Relaxed crystal structures

Sc4Sb3Se (R-3m), relaxed in r2SCAN+rVV10:
{"group": "R-3m", "cell": {"a": 4.064, "c": 40.048}, "sites": [["Se", "3a", 0, 0, 0], ["Sb", "3b", 0, 0, 0.5], ["Sb", "6c", 0, 0, 0.2525], ["Sc", "6c", 0, 0, 0.3719], ["Sc", "6c", 0, 0, 0.1238]]}

Dy3Sb2Se (Immm), relaxed in r2SCAN+rVV10:
{"group": "Immm", "cell": {"a": 4.257, "b": 6.026, "c": 12.741}, "sites": [["Dy", "2a", 0, 0, 0], ["Dy", "4i", 0, 0, 0.3386], ["Sb", "4j", 0.5, 0, 0.1685], ["Se", "2d", 0.5, 0, 0.5]]}

Er4Sb3Se (I4/mmm), relaxed in r2SCAN+rVV10:
{"group": "I4/mmm", "cell": {"a": 6.011, "c": 11.983}, "sites": [["Er", "4c", 0, 0.5, 0], ["Er", "4e", 0, 0, 0.254], ["Sb", "2a", 0, 0, 0], ["Sb", "4d", 0, 0.5, 0.25], ["Se", "2b", 0, 0, 0.5]]}

Er4Sb3Se (R-3m), relaxed in r2SCAN+rVV10:
{"group": "R-3m", "cell": {"a": 4.252, "c": 41.347}, "sites": [["Se", "3a", 0, 0, 0], ["Sb", "3b", 0, 0, 0.5], ["Sb", "6c", 0, 0, 0.2527], ["Er", "6c", 0, 0, 0.3722], ["Er", "6c", 0, 0, 0.1239]]}
